Relaxed point defects in CdZn2As2 (P42/nmc)

Each is one defect in a periodic cell, named by the atoms that it adds and removes. Nearby atoms may have rearranged, and its site needn't be the most stable one. Unless it was free, the lattice is the bulk crystal's, which may come from another functional.

Zn in place of one As atom (As31Cd16Zn33, charge +1), loosely relaxed in r2SCAN:
80
Lattice="-8.5708 -8.5708 0 8.5708 -8.5708 0 0 -8.5708 12.0599" pbc="T T T"
As -2.313 -10.914 0
As -6.356 -10.738 0.061
As 2.15 -10.651 0.078
Zn 2.612 -14.608 0.166
Cd 0.195 -15.112 1.17
Zn -3.829 -6.861 1.271
Zn 4.39 -6.686 1.333
Cd -0.096 -1.754 1.333
Zn -4.301 -10.527 1.434
Zn 4.267 -10.537 1.392
Cd -0.158 -10.269 1.389
Cd 0.232 -6.84 1.439
Zn -2.189 -12.915 1.732
Zn 1.72 -12.707 1.672
Zn -2.159 -4.437 1.657
Zn 1.958 -4.253 1.788
As 4.057 -13.056 2.487
As -4.397 -12.911 2.776
As 4.335 -8.585 2.928
As -4.193 -8.593 2.978
As 0.06 -16.979 3.115
As -0.141 -4.276 3.072
As -0.203 -12.796 3.161
As 0.02 -8.577 3.379
Zn 2.238 -17.116 4.196
Zn -2.143 -17.04 4.212
Zn 2.289 -8.561 4.286
Zn -2.199 -8.524 4.421
Cd 4.297 -11.156 4.504
Zn 0.016 -19.491 4.623
Cd 4.214 -14.602 4.644
Zn -0.058 -14.753 4.663
Cd -4.187 -11.105 4.675
Zn -0.043 -10.93 4.748
Zn -0.062 -6.149 4.695
Cd -4.333 -14.604 4.779
As -2.067 -19.089 5.918
As 2.09 -19.213 5.955
As 2 -15.172 6.002
As 2.101 -10.634 5.959
As 1.988 -6.592 6.043
As -2.093 -15.065 6.107
As -2.107 -6.475 6.071
As -2.056 -10.588 6.196
Cd -6.051 -12.899 7.349
Cd 2.52 -12.902 7.254
Cd 6.007 -12.736 7.314
Zn 2.405 -17.204 7.373
Zn -2.433 -17.12 7.416
Zn 2.392 -8.627 7.435
Cd -2.595 -12.851 7.538
Zn -2.384 -8.506 7.5
Zn -0.001 -19.37 7.619
Zn 0.008 -14.937 7.754
Zn 0.081 -10.737 7.756
Zn -0.034 -6.4 7.78
As 0.025 -17.181 8.715
As 0.119 -8.553 8.905
As -0.045 -21.411 9.019
As 0.037 -12.83 9.036
As -4.284 -17.226 9.052
As 4.249 -17.221 9.056
As 4.235 -12.918 9.257
As -4.479 -13.043 9.514
Zn -4.365 -19.307 10.348
Zn 4.345 -15.108 10.326
Zn 4.254 -19.309 10.367
Zn -1.957 -21.47 10.604
Zn 1.767 -21.094 10.625
Cd -1.748 -17.331 10.634
Zn -4.195 -15.302 10.647
Zn -1.874 -12.902 10.612
Cd 6.809 -17.249 10.741
Cd 1.725 -16.971 10.707
Zn 1.895 -12.746 10.67
Cd -6.624 -16.947 10.877
As -1.856 -14.984 11.941
As 6.403 -14.934 11.993
As 2.348 -14.785 12.057
As -2.291 -10.919 12.053

Zn in place of one As atom (As31Cd16Zn33, charge +3), loosely relaxed in r2SCAN:
80
Lattice="-8.5708 -8.5708 0 8.5708 -8.5708 0 0 -8.5708 12.0599" pbc="T T T"
As -2.251 -14.86 0.024
As 2.301 -6.314 0.033
Zn -6.154 -6.156 0.002
As 2.253 -10.829 0.088
Cd 0.044 -1.675 1.211
Cd 0.075 -15.097 1.325
Cd -0.065 -10.315 1.299
Cd 0.013 -6.748 1.316
Zn -4.26 -10.512 1.436
Zn 4.332 -10.492 1.39
Zn 4.308 -6.666 1.454
Zn -2.201 -12.808 1.742
Zn 1.881 -12.823 1.737
Zn -3.822 -6.682 1.748
Zn -2.185 -4.135 1.734
Zn 2 -4.211 1.774
As 4.125 -12.957 2.736
As -4.387 -12.887 2.824
As -4.237 -8.653 3.045
As 4.321 -8.627 2.97
As -0.11 -4.237 3.029
As 0.077 -17.037 3.139
As -0.159 -12.801 3.104
As 0.01 -8.555 3.239
Zn -2.14 -17.104 4.204
Zn 2.226 -8.541 4.25
Zn 2.225 -17.109 4.29
Zn -2.166 -8.553 4.365
Zn 0.006 -19.446 4.567
Zn -0.024 -14.731 4.632
Zn -0.037 -10.852 4.634
Zn -0.028 -6.132 4.598
Cd 4.246 -11.07 4.715
Cd -4.286 -14.659 4.773
Cd 4.267 -14.581 4.842
Cd -4.268 -11.18 4.823
As -2.036 -19.128 5.978
As 1.999 -19.149 6.003
As -2.026 -15.125 6.044
As 1.98 -15.126 6.029
As 1.981 -10.59 6.004
As 1.982 -6.552 5.982
As -2.004 -6.538 6.044
As -2.027 -10.618 6.117
Cd -6.081 -12.868 7.255
Cd 2.45 -12.845 7.299
Cd 6.054 -12.82 7.278
Zn -2.317 -17.132 7.404
Zn 2.387 -17.146 7.42
Cd -2.45 -12.897 7.417
Zn 2.349 -8.565 7.386
Zn -2.346 -8.555 7.454
Zn -0.015 -19.442 7.702
Zn 0.028 -15.039 7.804
Zn 0.021 -10.853 7.817
Zn 0.01 -6.489 7.77
As 0.012 -17.266 8.822
As -4.279 -17.208 8.931
As 0.079 -8.646 8.904
As 4.287 -17.178 9.016
As -0.038 -21.527 9.064
As 0.007 -12.947 9.109
As 4.267 -12.9 9.209
As -4.378 -12.953 9.311
Zn -4.255 -19.28 10.267
Zn 4.369 -19.265 10.309
Zn 4.339 -15.073 10.313
Zn 1.901 -21.041 10.406
Zn -4.3 -15.188 10.352
Zn -1.94 -21.438 10.655
Cd -1.796 -17.174 10.713
Cd -6.54 -17.081 10.711
Cd 1.811 -17.109 10.732
Zn 1.952 -12.874 10.663
Zn -1.906 -12.829 10.66
Cd 6.822 -17.08 10.77
As -2.286 -19.417 12.036
As -2.267 -14.888 11.976
As -2.238 -10.812 12.038
As -6.255 -19.383 12.052

Zn in place of one As atom (As31Cd16Zn33, charge -1), relaxed in r2SCAN:
80
Lattice="-8.5708 -8.5708 0 8.5708 -8.5708 0 0 -8.5708 12.0599" pbc="T T T"
As -2.287 -14.826 0.015
Zn 2.381 -14.661 0.147
Cd 0.102 -15.25 1.106
Cd -0.021 -1.779 1.167
Cd 0.079 -10.538 1.269
Cd 0.107 -6.784 1.256
Zn -4.133 -6.612 1.27
Zn -4.266 -10.513 1.373
Zn 4.293 -10.623 1.458
Zn 4.313 -6.614 1.456
Zn -2.199 -12.843 1.847
Zn 1.992 -4.226 1.758
Zn -2.239 -4.392 1.855
Zn 1.94 -13.219 2.049
As -4.414 -12.86 2.899
As 4.349 -8.597 2.914
As -4.195 -8.541 2.875
As 4.16 -12.765 2.996
As 0.069 -17.1 3.073
As 0.111 -8.615 3.116
As -0.104 -4.226 3.069
As -0.166 -12.756 3.228
Zn -2.109 -17.188 4.187
Zn 2.256 -17.139 4.158
Zn -2.092 -8.598 4.177
Zn 2.273 -8.621 4.251
Zn -0.031 -19.424 4.58
Zn -0.056 -14.817 4.558
Zn -0.006 -6.194 4.561
Cd -4.289 -10.967 4.734
Zn -0.086 -10.859 4.744
Cd -4.294 -14.691 4.809
Cd 4.268 -14.693 4.767
Cd 4.286 -10.989 4.883
As 1.981 -19.107 6.006
As -2.001 -15.208 6.033
As 1.958 -15.169 5.982
As -2.014 -6.611 5.981
As 1.963 -6.599 6.019
As -1.993 -19.081 6.078
As -2.092 -10.458 6.127
As 1.979 -10.516 6.092
Cd -2.416 -12.873 7.182
Cd 2.493 -12.878 7.222
Cd 6.128 -12.87 7.208
Cd -6.051 -12.846 7.19
Zn 2.336 -17.134 7.448
Zn -2.408 -17.126 7.533
Zn 2.316 -8.551 7.544
Zn -2.375 -8.497 7.573
Zn -0.019 -19.296 7.781
Zn 0.036 -15.028 7.808
Zn 0.005 -10.77 7.806
Zn -0.046 -6.451 7.762
As -0.07 -8.61 8.924
As -0.006 -21.462 8.994
As 0.003 -17.171 8.982
As 0.067 -12.892 9.029
As -4.306 -17.078 9.074
As 4.216 -17.101 9.059
As -4.209 -12.889 9.139
As 4.323 -12.842 9.135
Zn -4.324 -19.229 10.243
Zn 2.037 -21.458 10.326
Zn 4.301 -19.266 10.262
Zn 4.304 -14.985 10.337
Zn -4.548 -15.027 10.483
Zn -1.894 -21.439 10.61
Zn -1.851 -12.878 10.581
Zn 1.969 -12.841 10.62
Cd -1.904 -17.143 10.821
Cd 1.86 -17.258 10.876
Cd 6.729 -17.143 10.888
Cd -6.866 -16.831 10.886
As 2.337 -19.682 12.046
As -2.247 -19.463 12.046
As -6.28 -19.342 11.993
As -2.295 -10.918 12.03
As 2.344 -14.852 12.054
As -2.077 -14.802 12.056

Zn in place of one As atom (As31Cd16Zn33, charge -3), relaxed in r2SCAN:
80
Lattice="-8.5708 -8.5708 0 8.5708 -8.5708 0 0 -8.5708 12.0599" pbc="T T T"
As -2.328 -14.801 0.038
As -2.167 -10.832 0.017
Zn -6.187 -6.317 0.025
As -2.231 -6.234 0.045
Cd 0.119 -15.431 0.939
Zn -4.283 -7 1.213
Cd 0.033 -6.69 1.184
Cd 0.04 -1.734 1.197
Cd 0.177 -10.416 1.269
Zn -4.211 -10.647 1.401
Zn 4.297 -10.645 1.441
Zn 4.281 -6.721 1.447
Zn 2.026 -4.307 1.725
Zn 1.896 -13.378 1.83
Zn -2.155 -12.9 1.878
Zn -2.237 -4.436 1.911
As -4.389 -12.97 2.907
As 4.098 -12.855 2.881
As -4.169 -8.716 3
As 4.367 -8.64 2.964
As 0.095 -17.049 3.137
As -0.079 -12.673 3.142
As 0.152 -8.468 3.111
As -0.067 -4.139 3.062
Zn -2.094 -17.206 4.214
Zn -2.022 -8.652 4.192
Zn 2.266 -17.182 4.263
Zn 2.278 -8.611 4.302
Zn 0.016 -14.713 4.517
Zn -0.039 -19.339 4.61
Zn 0.042 -6.085 4.578
Cd 4.296 -14.76 4.684
Zn -0.057 -10.823 4.709
Cd -4.301 -14.811 4.8
Cd -4.353 -11.112 4.778
Cd 4.221 -11.143 4.83
As -1.972 -6.552 5.946
As -1.944 -15.164 5.978
As 1.987 -15.056 5.998
As -2.084 -19.094 6.052
As 1.977 -19.079 6.102
As -2.112 -10.491 6.055
As 1.982 -10.468 6.115
As 1.974 -6.486 6.081
Cd -2.413 -12.895 7.188
Cd 6.177 -12.891 7.294
Cd 2.478 -12.834 7.325
Cd -6.098 -12.825 7.423
Zn -2.433 -17.108 7.479
Zn 2.345 -17.05 7.47
Zn -2.35 -8.504 7.481
Zn 2.261 -8.501 7.593
Zn -0.077 -19.493 7.732
Zn -0.102 -10.962 7.73
Zn -0.029 -15.169 7.812
Zn -0.054 -6.606 7.811
As -0.037 -17.346 8.924
As -0.061 -8.82 8.891
As 0.008 -21.611 9.049
As -4.305 -16.845 9.032
As 4.296 -16.821 8.998
As 0.05 -13.058 9.06
As -4.089 -12.547 9.115
As 4.353 -12.548 9.174
Zn -4.689 -14.703 10.237
Zn -4.331 -18.953 10.33
Zn 4.34 -18.958 10.257
Zn 4.334 -14.738 10.314
Zn -1.923 -12.871 10.606
Zn 2.012 -12.93 10.569
Zn 1.914 -21.529 10.734
Zn -1.882 -21.382 10.656
Cd 1.843 -17.153 10.766
Cd -1.914 -17.062 10.791
Cd 6.757 -17.101 10.87
Cd -6.969 -17.072 11.029
As 2.391 -19.44 11.942
As 2.341 -14.912 12.043
As 2.345 -10.969 12.015
As -2.244 -10.871 12.049

Zn in place of one As atom (As31Cd16Zn33, charge -2, atomic moments summing to 0.5 μB), relaxed in r2SCAN:
80
Lattice="-8.5708 -8.5708 0 8.5708 -8.5708 0 0 -8.5708 12.0599" pbc="T T T"
As -2.299 -14.813 0.032
As -2.123 -6.222 0.019
Zn 2.332 -14.816 0.082
Cd 0.089 -15.43 1.024
Zn -4.195 -6.711 1.242
Cd -0.015 -1.744 1.174
Zn -4.249 -10.551 1.342
Cd 0.116 -10.482 1.285
Cd 0.079 -6.692 1.304
Zn 4.292 -10.634 1.448
Zn 4.288 -6.69 1.423
Zn 1.992 -4.186 1.738
Zn -2.19 -12.88 1.865
Zn -2.241 -4.393 1.877
Zn 1.908 -13.386 1.999
As -4.419 -12.902 2.882
As 4.114 -12.814 2.935
As -4.176 -8.609 2.89
As 4.367 -8.624 2.945
As 0.094 -17.111 3.142
As 0.138 -8.557 3.127
As -0.098 -4.165 3.082
As -0.135 -12.716 3.189
Zn -2.098 -17.224 4.208
Zn 2.3 -17.179 4.198
Zn -2.064 -8.659 4.169
Zn 2.278 -8.639 4.288
Zn -0.04 -14.782 4.529
Zn -0.029 -19.364 4.638
Zn 0.003 -6.143 4.567
Cd -4.294 -14.77 4.742
Cd 4.312 -14.735 4.728
Cd -4.319 -11.065 4.753
Zn -0.059 -10.856 4.751
Cd 4.273 -11.108 4.881
As -1.999 -15.171 5.996
As 1.977 -15.098 5.97
As -1.983 -6.565 5.967
As 1.971 -6.517 6.031
As -2.041 -19.094 6.101
As 1.993 -19.072 6.073
As -2.115 -10.462 6.077
As 1.995 -10.488 6.111
Cd -2.404 -12.865 7.191
Cd 2.538 -12.862 7.271
Cd 6.214 -12.892 7.306
Cd -6.012 -12.824 7.278
Zn -2.465 -17.103 7.487
Zn 2.332 -17.059 7.465
Zn -2.373 -8.48 7.509
Zn 2.268 -8.5 7.56
Zn -0.021 -19.425 7.797
Zn 0.001 -15.123 7.767
Zn -0.033 -10.907 7.76
Zn 0.007 -6.535 7.799
As -0.045 -17.27 8.928
As -0.093 -8.75 8.879
As 4.26 -16.912 9.013
As 0.066 -13.014 9.023
As 0.061 -21.565 9.054
As -4.327 -16.933 9.057
As -4.143 -12.691 9.15
As 4.354 -12.664 9.177
Zn 4.254 -19.064 10.247
Zn -4.327 -19.061 10.289
Zn 4.315 -14.837 10.336
Zn -4.609 -14.869 10.37
Zn 2.069 -21.479 10.562
Zn -1.873 -12.871 10.574
Zn 2.006 -12.925 10.571
Zn -1.83 -21.419 10.651
Cd 1.794 -17.19 10.814
Cd -1.917 -17.095 10.802
Cd 6.671 -17.124 10.833
Cd -7.01 -16.982 10.966
As 2.359 -19.499 11.998
As -2.277 -10.898 12.022
As 2.288 -10.901 11.982
As -2.198 -19.433 12.051
As 2.325 -14.907 12.052
